Relaxed surfaces of GaIrTeO6 (P42nm)

Miller indices refer to the conventional cell with roughly a = 4.6 Å, c = 9.2 Å. A slab's termination, or an adsorbate's site, needn't be the most stable one. Unless it was free, the lattice is the bulk crystal's, which may come from another functional.

A (110) slab (8 Ga, 8 Ir, 48 O and 8 Te atoms), relaxed in r2SCAN:
72
Lattice="6.4909 0 0 0 9.2249 0 0 0 26.6123" pbc="T T F"
O 0 0 7.184
O 0 2.992 7.156
O 0 6.21 7.295
O 2.004 1.429 8.346
O 4.487 1.429 8.346
Te 0 1.536 8.321
Ga 0 4.566 8.306
Te 3.245 6.12 8.363
Ir 3.245 3.013 8.509
O 1.976 4.564 8.473
O 4.514 4.564 8.473
Ir 0 7.686 8.468
O 1.962 7.767 8.555
O 4.529 7.767 8.555
Ga 3.245 9.212 8.628
O 0 0.056 9.702
O 0 3.002 9.66
O 0 6.07 9.75
O 3.245 6.074 10.357
O 3.245 0.029 10.507
O 3.245 2.997 10.454
Ga 3.245 4.603 11.641
Ga 0 9.181 11.64
O 1.282 1.455 11.72
O 5.209 1.455 11.72
Ir 0 3.029 11.66
O 1.265 4.613 11.672
O 5.226 4.613 11.672
Te 0 6.117 11.664
O 1.226 7.636 11.704
Ir 3.245 7.626 11.704
O 5.265 7.636 11.704
Te 3.245 1.506 11.765
O 3.245 3.065 12.906
O 3.245 6.04 12.962
O 3.245 9.207 12.985
O 0 9.207 13.627
O 0 3.065 13.706
O 0 6.04 13.65
Te 0 1.506 14.848
O 1.963 1.455 14.892
O 4.528 1.455 14.892
O 1.981 4.613 14.941
O 4.51 4.613 14.941
Te 3.245 6.117 14.949
Ir 0 7.626 14.908
O 2.02 7.636 14.909
O 4.471 7.636 14.909
Ir 3.245 3.029 14.952
Ga 0 4.603 14.971
Ga 3.245 9.181 14.973
O 0 0.029 16.106
O 0 2.997 16.159
O 0 6.074 16.255
O 3.245 0.056 16.91
O 3.245 6.07 16.862
O 3.245 3.002 16.952
Ga 0 9.212 17.984
Ir 0 3.013 18.103
O 1.269 4.564 18.14
O 5.222 4.564 18.14
Ir 3.245 7.686 18.145
O 1.284 7.767 18.057
O 5.207 7.767 18.057
Te 0 6.12 18.249
O 1.241 1.429 18.266
O 5.249 1.429 18.266
Te 3.245 1.536 18.291
Ga 3.245 4.566 18.306
O 3.245 6.21 19.317
O 3.245 0 19.428
O 3.245 2.992 19.456

A (101) slab (6 Ga, 6 Ir, 36 O and 6 Te atoms), relaxed in r2SCAN with the first 18 atoms held:
54
Lattice="4.5898 0 0 0 10.3036 0 0 0 25.5601" pbc="T T F"
O 1.391 2.767 11.269
O 0.904 7.919 11.269
Ga 2.295 1.036 11.417
Ga 0 6.187 11.417
O 3.726 4.42 11.503
O 3.159 9.572 11.503
O 0.892 0.452 12.694
O 1.403 5.604 12.694
Ir 2.295 3.782 12.783
Ir 0 8.934 12.783
O 3.199 1.962 12.887
O 3.686 7.114 12.887
O 0.864 3.145 14.065
O 1.431 8.297 14.065
Te 0 1.4 14.161
Te 2.295 6.551 14.161
O 3.187 4.81 14.291
O 3.698 9.962 14.291
O 1.666 4.736 7.177
O 0.629 9.888 7.177
O 3.168 1.461 7.351
O 3.717 6.612 7.351
Ga 2.385 3.069 7.551
Ga 4.499 8.221 7.551
Ir 4.459 0.706 8.575
O 0.902 2.456 8.595
Ir 2.425 5.858 8.575
O 1.393 7.608 8.595
O 3.419 4.125 8.752
O 3.465 9.277 8.752
O 1.291 0.015 9.966
O 1.004 5.166 9.966
O 3.666 1.765 10.136
Te 0.062 3.47 10.066
O 3.218 6.917 10.136
Te 2.233 8.622 10.066
O 1.379 0.724 15.373
O 0.915 5.875 15.373
O 3.678 2.394 15.57
Ga 0.028 4.125 15.572
O 3.207 7.545 15.57
Ga 2.267 9.277 15.572
Ir 2.269 1.736 16.91
O 1.352 3.547 16.909
O 3.64 5.116 16.94
Ir 0.026 6.888 16.91
O 0.943 8.699 16.909
O 3.244 10.268 16.94
O 1.005 0.994 18.133
O 1.29 6.145 18.133
O 3.181 2.686 18.29
Te 2.388 4.535 18.334
O 3.703 7.838 18.29
Te 4.497 9.687 18.334

A (211) slab (12 Ga, 12 Ir, 72 O and 12 Te atoms), relaxed in r2SCAN with the first 46 atoms held:
108
Lattice="10.263 0 0 -4.1052 9.4505 0 0 0 27.3788" pbc="T T F"
O 2.947 3.236 11.316
Te 1.026 0.079 11.363
Te 4.105 4.804 11.363
O 5.302 6.356 11.426
O 0.622 4.907 11.531
O 7.583 1.73 11.872
O 2.893 0.276 11.956
Ga 4.105 1.813 12.028
Ga 7.184 6.538 12.028
O 5.264 3.404 12.07
O 0.628 1.804 12.204
O 3.465 8.239 12.566
O 5.318 0.452 12.745
Ir 7.184 3.544 12.694
O -1.196 6.629 12.651
Ir 0 8.269 12.694
O -3.465 8.297 12.824
O 3.483 5.272 13.171
O -1.159 3.682 13.32
Te 7.184 0.524 13.366
Te 0 5.25 13.366
O 1.196 6.802 13.429
O 6.78 5.353 13.534
O 3.478 2.176 13.876
O 9.051 0.722 13.96
Ga 0 2.259 14.032
Ga 3.079 6.984 14.032
O 1.159 3.85 14.074
O 6.785 2.25 14.208
O -0.64 8.685 14.569
O 1.212 0.898 14.749
Ir 3.079 3.99 14.698
O 4.961 7.075 14.655
Ir 6.158 8.715 14.698
O 2.693 8.743 14.828
O -0.622 5.718 15.174
O 4.999 4.128 15.323
Te 3.079 0.97 15.37
Te 6.158 5.695 15.37
O -2.909 7.248 15.433
O 2.675 5.798 15.538
O -0.628 2.622 15.88
O 4.945 1.168 15.963
Ga 6.158 2.705 16.035
Ga -1.026 7.43 16.035
O 7.316 4.295 16.077
O 5.452 3.98 7.354
O -2.673 8.966 7.506
O 5.496 0.849 7.86
Ga 2.351 0.967 8.219
O 3.281 2.498 8.19
Ga 5.267 5.638 8.281
O 7.099 5.951 8.43
O 1.43 7.399 8.507
Ir 5.109 2.632 8.684
Ir -2.03 7.606 8.696
O 4.673 7.288 8.787
O -0.761 9.068 9.075
O 1.257 4.345 9.246
O 6.993 2.726 9.326
Te 8.285 4.444 9.276
Te 1.16 9.053 9.32
O 4.735 4.403 9.617
O -0.929 6.118 9.558
O 1.353 1.31 9.841
O 3.055 9.271 9.82
Ga 1.013 6.117 9.892
Ga 8.168 1.414 10.128
O 4.849 1.355 10.227
O -0.876 2.899 10.171
O 2.936 6.174 10.636
O -2.669 7.787 10.552
Ir 4.154 7.764 10.594
O 5.342 9.422 10.638
Ir 0.996 3.132 10.69
O 0.796 7.877 10.889
O 7.56 4.826 11.099
O 2.69 2.678 16.172
O 0.848 7.591 16.592
O 5.578 9.139 16.561
O 7.383 1.33 16.689
Ir -1.006 4.372 16.714
Ir 2.041 9.209 16.705
O -1.47 9.211 16.866
O 5.51 6.171 17.109
O 0.864 4.461 17.345
O 3.294 7.806 17.279
Te 9.236 1.397 17.447
Te 2.082 6.186 17.426
O -1.335 6.217 17.574
O 5.56 3.022 17.928
Ga 2.078 3.07 17.9
O 3.318 4.568 17.936
O 0.865 1.596 18.023
Ga 5.081 7.921 18.141
O 8.851 3.123 18.202
O 5.555 0.206 18.453
Ir 2.051 0.041 18.708
Ir 5.103 4.895 18.659
O -3.252 7.857 18.73
O 8.855 0.237 18.859
O 3.168 1.761 18.872
O 6.901 5.033 19.174
Te -1.998 6.463 19.396
O 4.565 6.549 19.374
Te 5.056 1.863 19.474
O -1.026 8.2 19.671
O 4.69 3.703 20.132

A (210) slab (10 Ga, 10 Ir, 60 O and 10 Te atoms), relaxed in r2SCAN with the first 36 atoms held:
90
Lattice="9.2249 0 0 0 10.263 0 0 0 25.1733" pbc="T T F"
Te 1.518 1.026 10.643
Ga 4.582 1.026 10.643
Ir 7.649 1.026 10.643
O 1.454 2.893 11.265
O 4.629 2.909 11.271
O 7.651 2.947 11.283
O 0.016 7.583 11.499
O 3.038 7.57 11.537
O 6.066 7.588 11.483
Ir 3.037 4.105 11.669
Te 6.13 4.105 11.669
Ga 9.194 4.105 11.669
O 0.016 0.628 11.839
O 3.038 0.64 11.802
O 6.066 0.622 11.855
O 1.454 5.318 12.073
O 4.629 5.302 12.068
O 7.651 5.264 12.056
Te 1.518 7.184 12.696
Ga 4.582 7.184 12.696
Ir 7.649 7.184 12.696
O 1.454 9.051 13.318
O 4.629 9.067 13.323
O 7.651 9.104 13.336
O 6.066 3.483 13.536
O 0.016 3.478 13.552
O 3.038 3.465 13.59
Ir 3.037 0 13.722
Te 6.13 0 13.722
Ga 9.194 0 13.722
O 0.016 6.785 13.892
O 3.038 6.798 13.854
O 6.066 6.78 13.908
O 1.454 1.212 14.126
O 4.629 1.196 14.121
O 7.651 1.159 14.108
O 1.501 1.008 7.001
O 4.552 0.904 7.057
O 7.67 0.945 7.091
O 9.203 5.547 7.42
O 2.965 5.57 7.393
O 6.176 5.542 7.536
Ga 0.001 1.931 7.628
Ir 3.043 1.995 7.569
Te 6.175 2.026 7.573
O 1.439 3.267 7.919
O 4.501 3.265 7.962
O 7.736 3.269 8.016
Te 1.517 5.148 8.491
Ga 4.536 5.185 8.471
Ir 7.663 5.121 8.628
O 1.418 7.094 9.126
O 4.516 6.964 9.326
O 6.067 1.385 9.407
O 7.747 6.936 9.353
O 0.01 1.441 9.475
O 3.042 1.483 9.452
Te 6.105 8.186 9.538
Ir 3.001 8.202 9.689
Ga 9.183 8.164 9.721
O 0.036 4.722 9.795
O 2.996 4.747 9.77
O 6.058 4.684 9.837
O 1.437 9.471 9.897
O 7.741 9.391 10.005
O 4.565 9.421 10.073
Ir 7.672 3.092 14.736
Te 1.537 3.054 14.837
Ga 4.566 3.044 14.88
O 7.787 4.979 15.229
O 4.513 4.983 15.267
O 1.422 4.976 15.513
O 6.08 9.641 15.544
O 3.109 9.622 15.588
O 9.152 9.645 15.584
Ir 2.994 6.2 15.724
Ga 9.206 6.216 15.669
Te 6.099 6.053 15.786
O 0.014 2.682 15.939
O 6.183 2.797 15.886
O 2.984 2.677 15.963
O 4.596 7.336 16.181
O 7.765 7.374 16.222
O 1.431 7.345 16.374
Ga 4.614 9.102 16.836
Ir 7.692 9.222 16.829
Te 1.587 9.242 16.876
O 6.141 9.2 17.917
O 3.085 8.978 18.004
O 9.154 9.028 18.045
